Relaxed crystal structures

PrOs4P12 (Im-3), relaxed in r2SCAN:
{"group": "Im-3", "cell": {"a": 8.105}, "sites": [["Pr", "2a", 0, 0, 0], ["Os", "8c", 0.25, 0.25, 0.25], ["P", "24g", 0, 0.1433, 0.3573]]}

PrRu4P12 (Im-3), relaxed in r2SCAN:
{"group": "Im-3", "cell": {"a": 8.079}, "sites": [["Pr", "2a", 0, 0, 0], ["Ru", "8c", 0.25, 0.25, 0.25], ["P", "24g", 0, 0.1436, 0.3581]]}

PaFe4P12 (Im-3), relaxed in r2SCAN:
{"group": "Im-3", "cell": {"a": 7.755}, "sites": [["Pa", "2a", 0, 0, 0], ["Fe", "8c", 0.25, 0.25, 0.25], ["P", "24g", 0, 0.1511, 0.3501]]}

BaRu4P12 (Im-3), relaxed in r2SCAN:
{"group": "Im-3", "cell": {"a": 8.126}, "sites": [["Ba", "2a", 0, 0, 0], ["Ru", "8c", 0.25, 0.25, 0.25], ["P", "24g", 0, 0.1446, 0.361]]}

BaFe4P12 (Im-3), relaxed in r2SCAN:
{"group": "Im-3", "cell": {"a": 7.883}, "sites": [["Ba", "2a", 0, 0, 0], ["Fe", "8c", 0.25, 0.25, 0.25], ["P", "24g", 0, 0.1502, 0.356]]}

SrNi4P12 (Im-3), relaxed in r2SCAN:
{"group": "Im-3", "cell": {"a": 7.918}, "sites": [["Sr", "2a", 0, 0, 0], ["Ni", "8c", 0.25, 0.25, 0.25], ["P", "24g", 0, 0.1432, 0.3606]]}
